Relaxed point defects in ZnBeSe2 (P-4m2)

Each is one defect in a periodic cell, named by the atoms that it adds and removes. Nearby atoms may have rearranged, and its site needn't be the most stable one. Unless it was free, the lattice is the bulk crystal's, which may come from another functional.

One Se vacancy (Be12Se23Zn12, charge +2), loosely relaxed in r2SCAN+rVV10:
47
Lattice="-3.7986 -7.5973 -5.449 3.7986 -7.5973 5.449 -7.5973 3.7986 5.449" pbc="T T T"
Be -6.187 -5.706 -2.427
Se -1.963 -11.399 -1.539
Se -5.693 -7.59 -1.509
Se -1.905 -7.6 -1.503
Se -5.689 -3.816 -1.513
Se -1.901 -3.806 -1.499
Zn -3.832 -11.355 0.001
Zn 0.018 -7.606 0.038
Zn -3.803 -7.546 0.018
Zn -7.58 -3.814 0.043
Zn -3.8 -3.843 0.022
Zn 0.023 -3.787 0.033
Se -0.024 -9.561 1.515
Se -3.81 -9.473 1.475
Se -7.569 -5.711 1.504
Se -3.785 -5.695 1.522
Se -0.008 -5.693 1.498
Se -7.518 -1.885 1.487
Se -3.792 -1.917 1.488
Se -0.001 -1.841 1.523
Be -5.705 -9.492 2.686
Be -1.956 -9.502 2.712
Be -9.462 -5.685 2.686
Be -5.669 -5.69 2.73
Be -1.891 -5.7 2.739
Be -1.936 -1.901 2.714
Be -5.643 -1.91 2.752
Be -8.994 -1.904 3.048
Se -5.648 -11.376 3.934
Se -5.652 -7.62 3.938
Se -1.897 -7.616 3.936
Se 1.848 -7.599 3.9
Se -1.898 -3.79 3.933
Se -5.7 0.01 3.948
Se -5.702 -3.811 3.967
Zn -7.608 -7.231 5.142
Zn -7.607 3.414 5.139
Zn -0.02 -7.645 5.447
Zn -3.789 -3.799 5.437
Zn -3.765 -7.566 5.456
Zn -3.815 -0.018 5.462
Se -3.809 -5.688 6.949
Se -0.056 -5.705 6.898
Se -3.793 -1.912 6.947
Be -5.691 -5.723 8.134
Be -5.688 -1.898 8.122
Be -1.924 -5.706 8.159

One Se vacancy (Be12Se23Zn12, charge -2), loosely relaxed in r2SCAN+rVV10:
47
Lattice="-3.7986 -7.5973 -5.449 3.7986 -7.5973 5.449 -7.5973 3.7986 5.449" pbc="T T T"
Be -1.944 -9.515 -2.735
Be -4.831 -5.609 -2.404
Be -2.619 -5.617 -2.382
Se -1.829 -11.394 -1.527
Se -1.928 -7.603 -1.49
Se -5.648 -7.54 -1.522
Se -5.692 -3.76 -1.464
Se -1.886 -3.72 -1.448
Zn -3.797 -7.664 0.036
Zn -0.008 -7.742 -0.005
Zn -7.586 -7.557 -0.049
Zn -7.643 -3.743 -0.005
Zn -3.801 -3.727 0.037
Zn 0.022 -12.436 0.719
Se 0.001 -9.762 1.404
Se -0.005 -5.707 1.405
Se 0.003 -1.692 1.407
Se -3.776 -9.549 1.493
Se -7.615 -5.678 1.473
Se -3.821 -5.699 1.48
Se -7.68 -1.867 1.484
Se -3.81 -1.831 1.51
Be -5.675 -9.476 2.725
Be -1.835 -9.521 2.685
Be -5.726 -5.766 2.748
Be -1.894 -5.684 2.666
Be -5.772 -1.885 2.668
Be -1.858 -1.832 2.675
Se 1.872 -7.596 3.843
Se -5.712 -11.412 3.89
Se -1.892 -7.592 3.874
Se -5.716 -3.807 3.915
Se -1.885 -3.762 3.876
Se -5.698 0.022 3.909
Se -5.805 -7.639 3.98
Zn -7.634 -10.94 5.386
Zn -3.84 -7.642 5.354
Zn 0.004 -7.529 5.4
Zn -3.79 -3.786 5.392
Zn 0.06 -3.844 5.364
Zn -7.559 0.109 5.461
Se -3.801 -5.706 6.869
Se 0.052 -5.68 6.902
Se -3.787 -1.881 6.885
Be -5.733 -5.705 8.103
Be -1.86 -5.682 8.071
Be -5.722 -1.848 8.138

One Se vacancy (Be12Se23Zn12, charge -1, atomic moments summing to 0.5 μB), loosely relaxed in r2SCAN+rVV10:
47
Lattice="-3.7986 -7.5973 -5.449 3.7986 -7.5973 5.449 -7.5973 3.7986 5.449" pbc="T T T"
Be -5.789 -5.882 -2.877
Se -5.686 -3.918 -1.617
Se -1.839 -11.394 -1.497
Se -5.739 -7.651 -1.493
Se -1.891 -7.572 -1.529
Se -1.882 -3.791 -1.511
Zn -7.652 -3.861 -0.151
Zn -3.818 -7.603 -0.023
Zn -3.845 -3.836 -0.048
Zn 0.025 -3.677 0.061
Zn 0.096 -11.908 0.153
Zn -0.431 -14.226 0.771
Se 0.022 -9.665 1.442
Se -3.789 -9.525 1.443
Se -7.514 -1.927 1.422
Se 0.009 -1.67 1.449
Se -7.602 -5.678 1.468
Se -3.808 -5.712 1.474
Se 0.007 -5.698 1.458
Se -3.771 -1.921 1.45
Be -5.667 -9.551 2.74
Be -1.878 -9.576 2.659
Be 1.892 -9.434 2.718
Be -9.516 -5.713 2.684
Be -5.709 -5.723 2.713
Be -1.887 -5.733 2.687
Be -5.64 -1.891 2.706
Be -1.842 -1.918 2.691
Be 1.893 -5.717 2.763
Be -9.06 -1.878 2.932
Se -1.906 -7.653 3.883
Se -5.706 -7.611 3.909
Se -5.691 -3.802 3.929
Se -1.893 -3.828 3.901
Se -5.713 0.021 3.933
Se -5.838 -11.37 4.001
Se 1.985 -7.569 4.015
Zn -3.812 -7.578 5.392
Zn 0.008 -7.611 5.369
Zn -3.777 -3.781 5.432
Zn 0.034 -3.828 5.39
Zn -7.571 -3.887 5.475
Zn -3.833 -0.018 5.466
Se -3.825 -5.694 6.922
Se -0.111 -5.724 6.894
Se -3.8 -1.91 6.955
Be -1.944 -5.61 8.194

One Se vacancy (Be12Se23Zn12, charge -3, atomic moments summing to 0.5 μB), relaxed in r2SCAN+rVV10:
47
Lattice="-3.7986 -7.5973 -5.449 3.7986 -7.5973 5.449 -7.5973 3.7986 5.449" pbc="T T T"
Be -1.95 -9.524 -2.762
Be -4.775 -5.543 -1.97
Be -2.71 -5.546 -1.972
Se -1.822 -11.377 -1.56
Se -5.673 -7.555 -1.535
Se -1.89 -7.6 -1.502
Se -5.778 -3.673 -1.477
Se -1.809 -3.623 -1.452
Zn -3.8 -3.887 -0.083
Zn -0.01 -7.753 0.02
Zn -3.783 -7.609 -0.006
Zn -7.7 -3.721 -0.003
Zn 0.069 -12.915 1.346
Se -0.005 -9.758 1.384
Se -3.781 -9.531 1.439
Se -7.612 -5.671 1.448
Se -0.012 -5.69 1.383
Se -3.781 -1.892 1.429
Se 0.023 -1.692 1.39
Se -3.816 -5.714 1.538
Se -7.616 -1.845 1.451
Be -1.84 -9.477 2.618
Be -5.722 -1.888 2.602
Be -1.857 -1.839 2.609
Be -5.668 -9.451 2.681
Be -1.882 -5.667 2.673
Be -5.722 -5.775 2.754
Se -5.716 -11.407 3.823
Se -1.894 -7.583 3.842
Se 1.861 -7.572 3.794
Se -5.815 -7.636 3.941
Se -5.733 -3.797 3.898
Se -1.877 -3.739 3.855
Se -5.682 0.023 3.866
Zn -7.632 -10.91 5.29
Zn -3.851 -7.642 5.311
Zn 0.077 -3.842 5.336
Zn -0.002 -7.565 5.372
Zn -3.794 -3.773 5.35
Zn -3.794 0.043 5.378
Zn -7.509 0.126 5.468
Se -3.827 -5.687 6.821
Se -0.014 -5.697 6.841
Se -3.8 -1.877 6.854
Be -5.756 -5.656 8.041
Be -1.886 -5.679 8.003
Be -5.734 -1.817 8.118

One Zn vacancy (Be12Se24Zn11, charge -2), relaxed in r2SCAN+rVV10:
47
Lattice="-3.7986 -7.5973 -5.449 3.7986 -7.5973 5.449 -7.5973 3.7986 5.449" pbc="T T T"
Be -1.98 -9.523 -2.752
Be -5.613 -5.684 -2.761
Be -1.976 -5.674 -2.749
Se -1.88 -11.419 -1.502
Se -5.708 -7.593 -1.489
Se -1.909 -7.599 -1.498
Se -5.715 -3.795 -1.488
Se -1.897 -3.781 -1.491
Zn -7.708 -3.794 -0.069
Zn -3.769 -11.418 -0.003
Zn -3.803 -7.608 -0.002
Zn -0.027 -7.596 0.007
Zn -3.801 -3.768 -0.006
Zn 0.002 -11.503 0.064
Zn -0.011 -3.69 0.062
Se 0.009 -13.411 1.465
Se -3.791 -9.507 1.499
Se 0.006 -9.507 1.486
Se -7.614 -5.688 1.492
Se -3.8 -5.693 1.497
Se -0.003 -5.684 1.488
Se -7.611 -1.906 1.493
Se -3.788 -1.881 1.507
Se 0 -1.782 1.466
Be -1.882 -9.506 2.723
Be -5.717 -5.712 2.718
Be -1.887 -5.708 2.727
Be -5.705 -1.886 2.714
Be -1.817 -1.902 2.696
Be -5.695 -9.583 2.754
Be 1.893 -9.425 2.764
Be 1.888 -5.78 2.763
Se -5.712 -7.614 3.939
Se -5.71 -3.802 3.947
Se -5.721 0.009 3.943
Se -5.823 -11.403 3.978
Se -1.888 -7.604 3.954
Se 2.022 -7.603 3.985
Se -1.892 -3.806 3.952
Zn -3.81 -7.604 5.441
Zn 0.111 -7.593 5.388
Zn -3.797 -3.805 5.449
Zn -3.822 0.002 5.445
Se -3.797 -5.705 6.935
Se 0.023 -5.709 6.947
Se -3.803 -1.901 6.935
Be -1.877 -5.624 8.195

One interstitial Se atom (Be12Se25Zn12, charge -2), loosely relaxed in r2SCAN+rVV10:
49
Lattice="-3.7986 -7.5973 -5.449 3.7986 -7.5973 5.449 -7.5973 3.7986 5.449" pbc="T T T"
Be -2.5 -5.689 -2.781
Be -6.179 -5.777 -2.445
Se -1.919 -7.568 -1.564
Se -1.968 -3.827 -1.559
Se -1.827 -11.448 -1.516
Se -5.854 -3.771 -1.425
Se -5.77 -7.704 -1.328
Zn -3.76 -7.609 -0.001
Zn -3.849 -3.731 -0.049
Zn -7.707 -3.537 0.124
Zn -7.632 -7.554 0.185
Se -3.775 -9.556 1.44
Se -0.031 -9.557 1.403
Se 0.021 -5.729 1.446
Se -3.708 -5.647 1.408
Se -7.58 -5.56 1.492
Se -3.47 -1.913 1.521
Se 0.12 -1.878 1.455
Se -6.802 -1.857 1.64
Se -0.748 -13.338 1.75
Be -5.62 -5.602 2.579
Be -1.907 -9.557 2.687
Be -5.693 -9.529 2.672
Be 1.83 -9.527 2.671
Be -9.44 -5.708 2.721
Be -1.852 -5.741 2.693
Be -1.688 -1.921 2.763
Be -5.198 -1.906 2.904
Se -5.633 -7.467 3.631
Se -5.74 -11.542 3.769
Se -1.887 -7.645 3.892
Se 1.906 -7.636 3.931
Se -1.812 -3.861 3.957
Se -5.551 -3.845 3.997
Se -5.628 0.006 4.058
Zn -7.455 -7.765 5.415
Zn 0.007 -7.66 5.429
Zn -7.565 -3.816 5.354
Zn -7.632 -0.017 5.39
Zn -7.542 -11.207 5.498
Zn -3.822 -7.806 5.451
Zn -3.703 -3.908 5.499
Zn 0.091 -3.904 5.466
Se -5.718 -9.378 6.07
Se -3.909 -5.834 6.902
Se -0.228 -5.798 6.938
Se -3.816 -1.965 6.946
Be -2.066 -5.814 8.121
Be -5.695 -1.957 8.167

One interstitial Se atom (Be12Se25Zn12, charge -1, atomic moments summing to 0.7 μB), relaxed in r2SCAN+rVV10:
49
Lattice="-3.7986 -7.5973 -5.449 3.7986 -7.5973 5.449 -7.5973 3.7986 5.449" pbc="T T T"
Be -6.043 -5.804 -2.656
Be -2.373 -5.715 -2.6
Se -5.822 -3.879 -1.579
Se -1.857 -11.447 -1.487
Se -1.935 -7.61 -1.469
Se -2.023 -3.803 -1.458
Se -5.739 -7.637 -1.38
Zn -0.062 -3.823 -0.022
Zn -7.723 -3.692 0.006
Zn -3.957 -3.687 0.023
Zn -0.05 -0.019 0.005
Zn -7.651 -7.558 0.089
Zn -3.806 -7.583 0.057
Se -6.304 -1.887 1.044
Se -0.037 -9.573 1.437
Se -3.837 -9.545 1.459
Se 0.014 -5.715 1.461
Se -7.599 -5.594 1.489
Se -3.793 -5.632 1.459
Se 0.129 -1.934 1.51
Se -0.489 -13.41 1.576
Se -3.408 -1.898 1.618
Be -5.69 -5.636 2.646
Be -1.945 -9.562 2.666
Be -5.746 -9.511 2.676
Be 1.809 -9.545 2.706
Be -1.879 -5.685 2.653
Be 1.88 -5.74 2.736
Be -9.434 -5.719 2.757
Be -1.641 -1.922 2.848
Be -5.313 -1.881 2.888
Se -5.811 -11.458 3.849
Se -1.9 -7.583 3.785
Se -5.725 -7.527 3.755
Se 1.83 -7.652 3.937
Se -1.849 -3.856 3.983
Se -5.654 -3.807 3.973
Se -5.715 0.013 4.003
Zn -0.099 -7.717 5.446
Zn -3.802 -7.596 5.353
Zn -7.588 -3.828 5.431
Zn -7.477 -7.776 5.476
Zn -3.776 -3.859 5.471
Zn 0.047 -3.883 5.462
Se -5.245 -9.343 6.422
Se -3.907 -5.778 6.924
Se -0.214 -5.791 6.92
Se -3.849 -1.928 6.931
Be -2.053 -5.748 8.141

One interstitial Zn atom (Be12Se24Zn13, charge +2), loosely relaxed in r2SCAN+rVV10:
49
Lattice="-3.7986 -7.5973 -5.449 3.7986 -7.5973 5.449 -7.5973 3.7986 5.449" pbc="T T T"
Zn -3.795 -7.596 -2.718
Be -5.79 -5.614 -2.74
Se -1.918 -11.412 -1.5
Se -5.79 -7.602 -1.453
Se -5.715 -3.786 -1.5
Se -1.923 -3.789 -1.502
Se -1.808 -7.591 -1.435
Zn -7.598 -3.78 0.001
Zn -3.826 -3.801 -0.008
Zn -3.806 -7.6 0.126
Se -0.004 -13.218 1.433
Se 0 -1.976 1.434
Se -3.798 -9.531 1.506
Se 0.004 -9.522 1.53
Se -7.572 -5.673 1.509
Se -3.793 -5.666 1.504
Se 0.007 -5.668 1.531
Se -7.572 -1.886 1.488
Se -3.817 -1.906 1.473
Be -5.689 -9.5 2.725
Be -1.915 -9.491 2.736
Be -9.422 -5.766 2.724
Be -5.672 -5.707 2.733
Be -1.913 -5.709 2.738
Be -1.994 -1.986 2.72
Be -5.684 -1.914 2.713
Be -9.41 -1.827 2.712
Se -5.668 -11.395 3.936
Se -5.657 -7.602 3.93
Se -1.9 -7.6 3.933
Se 1.854 -7.609 3.934
Se -5.691 -3.803 3.941
Se -5.661 -0.001 3.912
Se -1.916 -3.818 3.952
Zn -7.571 -7.42 5.305
Zn -7.579 -0.176 5.301
Zn -0.03 -7.599 5.442
Zn -3.801 -3.818 5.45
Zn -0.027 -3.802 5.444
Zn -3.77 -7.583 5.451
Zn -7.396 -3.797 5.603
Zn -3.968 -0.009 5.599
Se -3.793 -5.703 6.949
Se -0.025 -5.696 6.924
Se -3.794 -1.93 6.97
Be -5.669 -5.703 8.166
Be -1.903 -5.678 8.157
Be -5.678 -1.914 8.186
Zn -3.808 -3.796 10.758

One interstitial Be atom (Be13Se24Zn12, charge +2), relaxed in r2SCAN+rVV10:
49
Lattice="-3.7986 -7.5973 -5.449 3.7986 -7.5973 5.449 -7.5973 3.7986 5.449" pbc="T T T"
Be -3.801 -7.595 -2.736
Be -5.772 -5.625 -2.73
Se -1.923 -11.417 -1.501
Se -5.686 -7.601 -1.517
Se -1.913 -7.596 -1.507
Se -5.702 -3.789 -1.492
Se -1.91 -3.783 -1.49
Zn -7.593 -3.779 0.006
Zn -3.816 -3.801 0.004
Zn -3.806 -7.6 0.123
Se 0.001 -13.309 1.509
Se -3.797 -9.52 1.508
Se -0.006 -9.534 1.511
Se -7.572 -5.679 1.504
Se -3.799 -5.678 1.511
Se -0.002 -5.665 1.51
Se -7.577 -1.889 1.501
Se -3.81 -1.9 1.484
Se 0.002 -1.883 1.502
Be -5.689 -9.502 2.727
Be -1.912 -9.498 2.736
Be -9.431 -5.763 2.723
Be -5.684 -5.711 2.74
Be -1.912 -5.701 2.736
Be -1.976 -1.974 2.723
Be -5.688 -1.906 2.721
Be -9.421 -1.835 2.724
Se -5.674 -11.399 3.937
Se -5.66 -7.611 3.944
Se -1.903 -7.6 3.926
Se 1.862 -7.604 3.926
Se -5.725 -3.802 3.94
Se -5.645 0.012 3.925
Se -1.916 -3.812 3.953
Zn -7.583 -7.477 5.327
Zn -7.563 -0.122 5.329
Zn -0.029 -7.601 5.438
Zn -3.819 -3.817 5.439
Zn -0.027 -3.8 5.447
Zn -3.766 -7.583 5.458
Zn -7.47 -3.803 5.563
Zn -3.908 -0.011 5.565
Se -0.007 -5.7 6.926
Se -3.795 -5.691 6.952
Se -3.786 -1.932 6.955
Be -5.676 -5.702 8.163
Be -1.893 -5.679 8.151
Be -5.679 -1.91 8.169
Zn -3.807 -3.793 10.759

Zn in place of one Se atom (Be12Se23Zn13, charge +2), loosely relaxed in r2SCAN+rVV10:
48
Lattice="-3.7986 -7.5973 -5.449 3.7986 -7.5973 5.449 -7.5973 3.7986 5.449" pbc="T T T"
Zn -3.793 -5.692 -3.755
Be -6.144 -5.702 -2.497
Se -1.934 -11.407 -1.525
Se -5.696 -7.583 -1.525
Se -1.907 -7.593 -1.512
Se -5.689 -3.815 -1.528
Se -1.908 -3.808 -1.513
Zn -3.807 -7.554 0.017
Zn -7.598 -3.832 0.027
Zn -3.806 -3.843 0.023
Se -0.01 -9.559 1.5
Se -3.805 -9.482 1.466
Se -7.579 -5.709 1.506
Se -3.799 -5.7 1.52
Se -0.005 -5.693 1.491
Se -7.508 -1.896 1.465
Se -3.782 -1.914 1.476
Se 0.006 -1.831 1.503
Be -5.694 -9.487 2.689
Be -1.94 -9.494 2.696
Be -9.466 -5.695 2.698
Be -5.689 -5.695 2.737
Be -1.895 -5.696 2.725
Be -5.634 -1.909 2.738
Be -1.92 -1.903 2.701
Be -9.024 -1.902 2.987
Se -5.657 -11.373 3.931
Se -5.664 -7.624 3.945
Se -1.891 -7.611 3.92
Se 1.871 -7.597 3.923
Se -1.907 -3.788 3.922
Se -5.698 0.005 3.938
Se -5.694 -3.805 3.951
Zn -7.597 -7.453 5.279
Zn -3.761 -7.569 5.436
Zn -0.019 -7.632 5.435
Zn -3.788 -3.788 5.435
Zn -0.033 -3.762 5.424
Zn -7.561 -3.806 5.471
Zn -7.567 0.015 5.468
Zn -3.83 -0.009 5.464
Se -3.809 -5.689 6.934
Se -0.077 -5.693 6.891
Se -3.789 -1.9 6.941
Be -5.682 -5.71 8.136
Be -5.69 -1.903 8.133
Be -1.946 -5.704 8.167
Zn -3.792 -3.943 10.724

Zn in place of one Se atom (Be12Se23Zn13, charge +4), loosely relaxed in r2SCAN+rVV10:
48
Lattice="-3.7986 -7.5973 -5.449 3.7986 -7.5973 5.449 -7.5973 3.7986 5.449" pbc="T T T"
Zn -3.823 -7.488 -2.714
Be -6.295 -5.622 -2.433
Se -1.944 -11.38 -1.524
Se -5.795 -7.563 -1.472
Se -1.836 -7.539 -1.48
Se -5.679 -3.787 -1.542
Se -1.943 -3.786 -1.547
Zn -3.836 -11.336 -0.023
Zn -7.564 -3.782 0.013
Zn -3.818 -3.83 0.001
Zn -3.817 -7.535 0.17
Se -7.482 -1.851 1.438
Se -3.804 -1.908 1.446
Se -0.03 -9.554 1.529
Se -3.818 -9.491 1.482
Se -7.542 -5.653 1.508
Se -3.788 -5.636 1.537
Se -0.001 -5.622 1.524
Se 0.008 -1.887 1.454
Be -5.703 -9.455 2.696
Be -1.966 -9.46 2.709
Be -9.384 -5.733 2.695
Be -1.906 -5.68 2.747
Be -2.028 -1.977 2.7
Be -5.632 -1.893 2.714
Be -5.658 -5.69 2.755
Be -8.915 -1.824 2.996
Se -5.62 -11.35 3.914
Se -5.637 -7.598 3.936
Se -1.897 -7.586 3.911
Se 1.814 -7.577 3.896
Se -5.71 -3.775 3.941
Se -1.912 -3.782 3.94
Se -5.667 0.039 3.901
Zn -7.58 -7.214 5.146
Zn -7.587 -0.151 5.289
Zn -0.049 -7.627 5.43
Zn -3.747 -7.51 5.438
Zn -3.803 -3.785 5.425
Zn -4.051 0.005 5.646
Zn -7.33 -3.782 5.672
Se -3.815 -5.654 6.941
Se -0.079 -5.681 6.856
Se -3.793 -1.922 6.963
Be -5.686 -5.683 8.117
Be -1.929 -5.651 8.119
Be -5.67 -1.871 8.151
Zn -3.805 -4.166 10.471

Zn in place of one Se atom (Be12Se23Zn13, charge -2), relaxed in r2SCAN+rVV10:
48
Lattice="-3.7986 -7.5973 -5.449 3.7986 -7.5973 5.449 -7.5973 3.7986 5.449" pbc="T T T"
Zn -3.773 -5.725 -3.411
Be -1.922 -9.436 -2.709
Be -5.831 -5.676 -2.705
Se -1.95 -11.395 -1.58
Se -5.76 -7.6 -1.443
Se -1.792 -7.631 -1.395
Se -5.794 -3.794 -1.426
Se -1.817 -3.805 -1.406
Zn -0.081 -12.081 -0.066
Zn -3.786 -7.609 -0.046
Zn -3.803 -3.816 -0.049
Zn 0.049 -7.825 0.123
Zn -7.606 -7.634 0.069
Zn -7.674 -3.752 0.062
Zn 0.019 -3.613 0.121
Se -0.014 -5.721 1.44
Se -0.002 -9.86 1.46
Se -3.782 -9.528 1.458
Se -7.601 -5.694 1.526
Se -3.8 -5.71 1.477
Se -3.76 -1.919 1.507
Se 0.021 -1.577 1.467
Se -7.493 -1.884 1.572
Be -1.879 -9.588 2.708
Be 1.852 -9.597 2.729
Be -5.65 -9.529 2.724
Be -5.681 -5.728 2.734
Be -1.888 -5.724 2.698
Be 1.824 -5.736 2.722
Be -1.851 -1.839 2.714
Be -9.344 -1.93 2.813
Be -5.634 -1.913 2.769
Se -5.701 -11.434 3.919
Se 1.849 -7.661 3.887
Se -5.695 -7.625 3.924
Se -1.899 -7.641 3.909
Se -1.887 -3.799 3.906
Se -5.675 -3.838 3.987
Se -5.698 -0.004 4.001
Zn -7.615 -10.735 5.35
Zn -3.812 -7.647 5.437
Zn 0.006 -7.623 5.434
Zn 0.013 -3.849 5.427
Zn -3.759 -3.815 5.457
Se -3.837 -5.732 6.94
Se -0.102 -5.731 6.94
Se -3.811 -1.944 6.994
Be -1.946 -5.728 8.171

Zn in place of one Se atom (Be12Se23Zn13, charge +3, atomic moments summing to 0.5 μB), loosely relaxed in r2SCAN+rVV10:
48
Lattice="-3.7986 -7.5973 -5.449 3.7986 -7.5973 5.449 -7.5973 3.7986 5.449" pbc="T T T"
Zn -3.799 -6.971 -3.117
Be -6.172 -5.661 -2.484
Se -1.942 -11.406 -1.515
Se -5.707 -7.591 -1.513
Se -1.904 -7.582 -1.498
Se -5.682 -3.806 -1.518
Se -1.922 -3.794 -1.52
Zn -7.574 -3.795 0.025
Zn -3.804 -3.841 0.019
Zn -3.819 -7.574 0.1
Se -3.815 -9.502 1.494
Se -0.026 -9.548 1.517
Se -7.569 -5.681 1.511
Se -3.795 -5.683 1.527
Se -0.007 -5.643 1.513
Se -7.506 -1.872 1.468
Se -3.789 -1.918 1.473
Se 0.001 -1.869 1.51
Be -5.704 -9.483 2.707
Be -1.952 -9.488 2.718
Be -9.438 -5.733 2.707
Be -5.675 -5.696 2.743
Be -1.906 -5.696 2.744
Be -1.966 -1.961 2.716
Be -5.638 -1.901 2.733
Be -9.025 -1.862 2.969
Se -5.645 -11.369 3.942
Se -5.644 -7.613 3.941
Se -1.894 -7.605 3.924
Se 1.841 -7.589 3.922
Se -5.711 -3.793 3.947
Se -5.678 0.019 3.929
Se -1.921 -3.801 3.951
Zn -7.584 -7.276 5.184
Zn -0.037 -7.629 5.445
Zn -3.752 -7.546 5.448
Zn -3.815 -3.799 5.445
Zn -0.037 -3.763 5.441
Zn -7.581 -0.044 5.379
Zn -3.919 0 5.549
Zn -7.453 -3.777 5.574
Se -0.076 -5.692 6.893
Se -3.814 -5.682 6.95
Se -3.79 -1.911 6.952
Be -5.685 -5.7 8.137
Be -5.68 -1.895 8.145
Be -1.94 -5.682 8.158
Zn -3.806 -3.984 10.649

Be in place of one Se atom (Be13Se23Zn12, charge +4), relaxed in r2SCAN+rVV10:
48
Lattice="-3.7986 -7.5973 -5.449 3.7986 -7.5973 5.449 -7.5973 3.7986 5.449" pbc="T T T"
Be -6.211 -5.832 -2.505
Se -1.985 -11.457 -1.574
Se -1.94 -7.648 -1.557
Se -5.691 -3.883 -1.563
Se -5.698 -7.656 -1.544
Se -1.912 -3.853 -1.548
Zn -3.829 -7.603 -0.025
Zn -7.785 -3.878 0.166
Zn -3.804 -3.883 0.176
Se -3.843 -9.528 1.416
Se -0.021 -9.595 1.453
Se -7.564 -5.803 1.488
Se -3.786 -5.792 1.511
Se -0.01 -5.772 1.497
Se -7.494 -1.915 1.452
Se -3.784 -1.922 1.481
Se 0.001 -1.838 1.504
Be -5.714 -9.53 2.645
Be -2.065 -9.461 2.661
Be -9.457 -5.755 2.661
Be -5.67 -5.762 2.706
Be -1.905 -5.742 2.726
Be -5.633 -1.969 2.73
Be -1.928 -1.964 2.699
Be -0.007 -11.094 2.972
Be -8.994 -1.997 2.961
Se -5.608 -11.428 3.874
Se -5.622 -7.681 3.91
Se -1.903 -7.657 3.905
Se 1.862 -7.637 3.892
Se -5.669 -3.872 3.912
Se -1.905 -3.844 3.895
Se -5.716 -0.048 3.918
Zn -7.607 -7.327 5.036
Zn -7.567 3.377 5.089
Zn -7.579 -3.65 5.281
Zn -0.025 -7.691 5.4
Zn -3.759 -7.586 5.426
Zn -3.773 -3.819 5.407
Zn -0.05 -3.821 5.41
Zn -3.815 -0.091 5.416
Zn -7.357 -0.01 5.634
Se -0.065 -5.761 6.847
Se -3.769 -5.714 6.903
Se -3.797 -1.954 6.916
Be -1.907 -5.766 8.126
Be -5.588 -5.659 8.084
Be -5.661 -1.957 8.103

Be in place of one Se atom (Be13Se23Zn12, charge -2), loosely relaxed in r2SCAN+rVV10:
48
Lattice="-3.7986 -7.5973 -5.449 3.7986 -7.5973 5.449 -7.5973 3.7986 5.449" pbc="T T T"
Be -3.796 -5.988 -3.473
Be -5.737 -5.375 -2.845
Be -1.894 -9.493 -2.705
Be -1.912 -5.794 -2.65
Se -5.664 -7.455 -1.621
Se -1.928 -11.444 -1.534
Se -1.849 -3.826 -1.456
Se -1.783 -7.674 -1.406
Se -5.776 -3.666 -1.425
Zn -7.541 -7.572 -0.057
Zn -3.787 -7.563 -0.079
Zn -3.79 -3.77 -0.045
Zn -7.679 -3.744 0.037
Zn 0.023 -3.691 0.048
Zn 0.07 -7.799 0.101
Zn -0.699 -12.237 0.482
Se -3.79 -9.454 1.438
Se 0.006 -5.722 1.441
Se 0.05 -1.699 1.444
Se -0.011 -9.782 1.474
Se -7.594 -5.693 1.48
Se -3.81 -5.683 1.46
Se -7.599 -1.873 1.542
Se -3.787 -1.853 1.467
Be 1.856 -9.566 2.721
Be -1.87 -9.459 2.699
Be -5.669 -9.448 2.699
Be -5.694 -5.767 2.741
Be -1.894 -5.676 2.669
Be 1.866 -5.741 2.7
Be -5.692 -1.895 2.705
Be -1.85 -1.797 2.653
Se -5.678 -11.398 3.853
Se -1.917 -7.553 3.918
Se 1.929 -7.642 3.893
Se -5.693 -3.819 3.933
Se -1.913 -3.733 3.861
Se -5.685 0.01 3.941
Se -5.812 -7.627 3.965
Zn -7.419 -10.785 5.426
Zn -3.891 -7.631 5.383
Zn 0.041 -7.554 5.383
Zn -3.785 -3.801 5.415
Zn -0.042 -3.769 5.386
Se -3.841 -5.712 6.901
Se -0.096 -5.66 6.903
Se -3.791 -1.892 6.898
Be -1.956 -5.705 8.124

Be in place of one Se atom (Be13Se23Zn12, charge -4), loosely relaxed in r2SCAN+rVV10:
48
Lattice="-3.7986 -7.5973 -5.449 3.7986 -7.5973 5.449 -7.5973 3.7986 5.449" pbc="T T T"
Be -3.752 -5.703 -3.547
Be -5.635 -5.651 -2.927
Be -1.922 -9.523 -2.706
Se -1.841 -11.41 -1.523
Se -5.737 -7.596 -1.523
Se -1.806 -7.613 -1.498
Se -5.785 -3.757 -1.511
Se -1.822 -3.785 -1.485
Zn -3.774 -7.592 -0.132
Zn -3.806 -3.804 -0.148
Zn -3.709 -11.412 -0.039
Zn -7.675 -3.735 -0.034
Zn 0.007 -3.704 0.049
Zn -0.001 -7.678 0.053
Zn -0.02 -14.613 0.308
Zn -0.046 -11.969 0.332
Se -3.793 -9.479 1.442
Se -3.782 -5.69 1.415
Se -0.004 -9.521 1.521
Se -7.6 -5.686 1.46
Se 0.011 -5.693 1.476
Se -7.532 -1.878 1.516
Se -3.751 -1.916 1.454
Se 0.03 -1.864 1.525
Be -9.51 -1.895 2.625
Be -5.679 -9.517 2.722
Be -1.874 -9.479 2.706
Be -5.677 -5.736 2.668
Be -1.89 -5.704 2.687
Be -5.644 -1.899 2.689
Be -1.837 -1.894 2.711
Be 1.832 -9.479 2.751
Be 1.854 -5.719 2.769
Se -5.758 -11.422 3.907
Se -5.749 -7.592 3.882
Se -1.935 -7.576 3.944
Se 1.928 -7.608 3.943
Se -5.686 -3.813 3.928
Se -1.887 -3.812 3.937
Se -5.685 -0.005 3.941
Zn -3.903 -7.625 5.41
Zn 0.044 -7.577 5.405
Zn -3.793 -3.818 5.439
Zn -3.764 -0.044 5.449
Se -3.849 -5.717 6.926
Se -0.068 -5.699 6.914
Se -3.828 -1.934 6.959
Be -1.921 -5.681 8.141
